Relaxed structures: In0.5Ga0.5As0.9375Sb0.0625/Al0.5625Ga0.4375As0.4375Sb0.5625 on In0.75Ga0.25As(001)

Each layer is strained to the substrate's lattice, and an alloy is one quasirandom cell.

Bulk In0.5Ga0.5As0.9375Sb0.0625, strained in its (001) plane (15 As, 8 Ga, 8 In and 1 Sb atoms), relaxed in r2SCAN+rVV10:
32
Lattice="8.4527 0 0 0 8.4527 0 0 0 11.6245" pbc="T T T"
Ga 4.188 4.256 0.668
In 4.191 8.42 0.679
In 0.046 0.05 0.763
In 0.037 4.182 0.751
As 6.213 4.214 2.084
As 6.324 0.02 2.207
As 2.24 4.32 2.203
As 2.14 8.355 2.327
In 2.162 2.149 3.712
In 6.282 2.157 3.708
Ga 2.157 6.298 3.695
In 6.305 6.303 3.679
As 0.106 6.23 5.082
As 8.448 2.22 5.197
As 4.126 6.337 5.195
As 4.223 2.111 5.309
Ga 4.194 4.243 6.568
Ga 0.037 4.261 6.571
In 0.033 8.416 6.586
Ga 4.187 8.433 6.581
As 6.325 4.314 7.858
As 2.132 4.217 7.966
As 6.216 8.361 7.962
As 2.233 0.014 8.07
Ga 2.229 6.307 9.325
Ga 6.206 6.301 9.304
In 6.307 2.146 9.394
Ga 2.158 2.151 9.403
Sb 8.44 6.346 10.678
As 0.113 2.112 10.783
As 4.221 6.235 10.787
As 4.122 2.215 10.896

Bulk Al0.5625Ga0.4375As0.4375Sb0.5625, strained in its (001) plane (9 Al, 7 As, 7 Ga and 9 Sb atoms), relaxed in r2SCAN+rVV10:
32
Lattice="8.4527 0 0 0 8.4527 0 0 0 11.7556" pbc="T T T"
Al 0.009 4.104 0.587
Ga 0.094 0.087 0.699
Al 4.231 4.227 0.74
Ga 4.112 0.008 0.836
As 2.046 0.019 2.223
Sb 6.383 0.019 2.226
Sb 2.061 4.215 2.239
Sb 6.405 4.207 2.239
Al 1.998 1.994 3.698
Al 1.988 6.466 3.679
Ga 6.445 2.105 3.805
Al 6.479 6.346 3.8
As 0.034 2.08 5.21
Sb 4.201 2.084 5.182
As 0.048 6.376 5.221
Sb 4.198 6.38 5.192
Al 0.104 4.221 6.521
Al 0.01 0.01 6.621
Al 4.097 4.213 6.708
Ga 4.235 0.026 6.778
As 2.074 0.021 8.039
As 6.389 0.019 8.048
As 2.045 4.201 8.061
Sb 6.377 4.216 8.066
Al 2.09 6.352 9.346
Ga 6.444 1.998 9.542
Ga 2.019 2.091 9.454
Ga 6.356 6.463 9.476
As 0.035 2.06 10.949
Sb 4.203 2.075 10.969
Sb 0.031 6.371 10.969
Sb 4.191 6.384 10.967

A superlattice of the two layers (14 Al, 33 As, 20 Ga, 14 In and 15 Sb atoms), relaxed in r2SCAN:
96
Lattice="8.4527 0 0 0 8.4527 0 0 0 35.0703" pbc="T T T"
In 0.048 4.247 0.657
In 0.027 8.433 0.712
Ga 4.184 4.264 0.778
In 4.216 8.413 0.887
As 6.267 4.241 2.094
As 2.191 4.321 2.225
As 6.398 8.445 2.291
As 2.07 8.345 2.369
In 2.117 2.148 3.73
In 6.334 2.176 3.715
Ga 2.13 6.291 3.728
In 6.332 6.282 3.743
As 0.115 6.221 5.146
As 4.12 6.331 5.201
As 4.228 2.111 5.269
As 8.449 2.222 5.256
Ga 4.194 4.229 6.557
Ga 0.045 4.258 6.613
In 0.036 8.413 6.622
Ga 4.191 8.441 6.57
As 6.318 4.307 7.858
As 2.147 4.21 7.972
As 6.207 8.363 7.968
As 2.248 0.016 8.079
Ga 2.24 6.3 9.322
Ga 6.201 6.294 9.292
In 6.306 2.148 9.394
Ga 2.166 2.156 9.405
Sb 8.439 6.338 10.66
As 0.115 2.121 10.772
As 4.228 6.221 10.777
As 4.127 2.229 10.893
In 4.195 8.418 12.248
Ga 4.197 4.26 12.302
In 0.054 0.05 12.355
In 0.028 4.184 12.372
As 6.218 4.211 13.735
As 6.317 0.023 13.765
As 2.234 4.334 13.818
As 2.16 8.355 13.891
In 2.179 2.133 15.277
In 6.274 2.111 15.316
Ga 2.152 6.331 15.287
In 6.31 6.349 15.271
As 0.106 6.339 16.679
As 0.018 2.112 16.759
As 4.127 6.357 16.788
As 4.205 2.099 16.921
Al 0.034 4.243 18.016
Al 4.199 4.256 18.139
Ga 0.084 8.435 18.065
Ga 4.123 8.423 18.218
Sb 6.392 4.26 19.609
As 2.044 8.442 19.584
Sb 6.387 8.421 19.602
Sb 2.066 4.237 19.662
Al 1.989 1.979 21.046
Ga 6.456 2.11 21.115
Al 1.998 6.474 21.079
Al 6.468 6.343 21.214
As 0.026 2.077 22.548
Sb 4.208 2.079 22.505
As 0.05 6.379 22.597
Sb 4.193 6.381 22.585
Al 0.1 4.213 23.868
Al 0.005 0.017 23.967
Ga 4.235 0.041 24.125
Al 4.091 4.196 24.054
As 2.07 0.028 25.371
As 6.389 0.025 25.382
As 2.038 4.194 25.398
Sb 6.375 4.213 25.404
Al 2.084 6.356 26.668
Ga 2.013 2.085 26.785
Ga 6.358 6.47 26.802
Ga 6.446 1.995 26.868
As 0.033 2.049 28.27
Sb 4.2 2.074 28.275
Sb 0.03 6.382 28.296
Sb 4.188 6.389 28.275
Al 0.001 4.096 29.633
Ga 0.092 0.096 29.8
Al 4.232 4.226 29.783
Ga 4.096 0.014 29.893
As 2.063 0.03 31.313
Sb 6.353 0.034 31.291
Sb 2.059 4.208 31.256
Sb 6.4 4.189 31.272
Al 2.004 6.433 32.707
Al 2.021 2.031 32.764
Al 6.464 6.333 32.802
Ga 6.408 2.115 32.879
As 0.031 2.09 34.21
Sb 4.21 6.291 34.197
As 0.035 6.366 34.165
Sb 4.184 2.162 34.303
